Relaxed crystal structures

Cu2SeS (P-3m1), relaxed in r2SCAN:
{"group": "P-3m1", "cell": {"a": 3.705, "c": 12.928}, "sites": [["S", "2d", "1/3", "2/3", 0.1257], ["Cu", "2d", "2/3", "1/3", 0.179], ["Cu", "2d", "1/3", "2/3", 0.3016], ["Se", "2d", "2/3", "1/3", 0.3814]]}

Cu2SeS (I-42d), relaxed in r2SCAN:
{"group": "I-42d", "cell": {"a": 5.299, "c": 10.594}, "sites": [["Cu", "8d", 0.272, 0.25, 0.125], ["Se", "4a", 0, 0, 0], ["S", "4b", 0, 0, 0.5]]}

Cu2SeS (I-42d), relaxed in PBEsol:
{"group": "I-42d", "cell": {"a": 5.261, "c": 10.504}, "sites": [["Cu", "8d", 0.2726, 0.25, 0.125], ["Se", "4a", 0, 0, 0], ["S", "4b", 0, 0, 0.5]]}

Cu2SeS (R3m), relaxed in r2SCAN:
{"group": "R3m", "cell": {"a": 3.762, "c": 53.091}, "sites": [["S", "3a", 0, 0, 0], ["Cu", "3a", 0, 0, 0.6777], ["S", "3a", 0, 0, 0.7244], ["Cu", "3a", 0, 0, 0.3794], ["Cu", "3a", 0, 0, 0.7663], ["Se", "3a", 0, 0, 0.1159], ["Se", "3a", 0, 0, 0.1613], ["Cu", "3a", 0, 0, 0.5105], ["Se", "3a", 0, 0, 0.5544], ["Cu", "3a", 0, 0, 0.9077], ["Cu", "3a", 0, 0, 0.6032], ["S", "3a", 0, 0, 0.2804]]}

Cu2SeS (P3m1), relaxed in r2SCAN:
{"group": "P3m1", "cell": {"a": 3.855, "c": 16.906}, "sites": [["S", "1a", 0, 0, 0], ["Cu", "1c", "2/3", "1/3", 0.0375], ["S", "1c", "2/3", "1/3", 0.1761], ["Cu", "1b", "1/3", "2/3", 0.1813], ["Cu", "1c", "2/3", "1/3", 0.3116], ["Se", "1a", 0, 0, 0.3597], ["Se", "1a", 0, 0, 0.5013], ["Cu", "1b", "1/3", "2/3", 0.5439], ["Se", "1b", "1/3", "2/3", 0.687], ["Cu", "1c", "2/3", "1/3", 0.7212], ["Cu", "1b", "1/3", "2/3", 0.8355], ["S", "1a", 0, 0, 0.8747]]}

Cu2SeS (Pna21), relaxed in r2SCAN:
{"group": "Pna2_1", "cell": {"a": 6.361, "b": 7.356, "c": 6.365}, "sites": [["S", "4a", 0.0798, 0.1267, 0], ["Se", "4a", 0.4137, 0.1249, 0.4986], ["Cu", "4a", 0.406, 0.1346, 0.8689], ["Cu", "4a", 0.0724, 0.1136, 0.3492]]}

Ag2SeS (I-42d), relaxed in r2SCAN:
{"group": "I-42d", "cell": {"a": 5.834, "c": 11.322}, "sites": [["Ag", "8d", 0.2682, 0.25, 0.125], ["Se", "4a", 0, 0, 0], ["S", "4b", 0, 0, 0.5]]}

TaSe2S (P21/m), relaxed in r2SCAN:
{"group": "P2_1/m", "cell": {"a": 5.233, "b": 3.432, "c": 9.413, "beta": 97.94}, "sites": [["Ta", "2e", 0.288, 0.25, 0.6534], ["S", "2e", 0.7606, 0.25, 0.5431], ["Se", "2e", 0.4268, 0.25, 0.1822], ["Se", "2e", 0.9155, 0.25, 0.182]]}

Ni2SeS (R3m), relaxed in r2SCAN:
{"group": "R3m", "cell": {"a": 9.8, "c": 6.496}, "sites": [["Ni", "9b", 0.9125, 0.0875, 0.252], ["Ni", "9b", 0.9152, 0.0848, 0.7779], ["S", "9b", 0.1125, 0.8875, 0.0029], ["Se", "9b", 0.1123, 0.8877, 0.5036]]}
